Relaxed crystal structures

Bi3Se2 (R-3m), relaxed in r2SCAN+rVV10:
{"group": "R-3m", "cell": {"a": 4.145, "c": 30.233}, "sites": [["Bi", "3a", 0, 0, 0], ["Bi", "6c", 0, 0, 0.1985], ["Se", "6c", 0, 0, 0.39]]}

Sb3S2 (R-3m), relaxed in r2SCAN+rVV10:
{"group": "R-3m", "cell": {"a": 4.02, "c": 27.583}, "sites": [["Sb", "3a", 0, 0, 0], ["Sb", "6c", 0, 0, 0.1962], ["S", "6c", 0, 0, 0.3874]]}
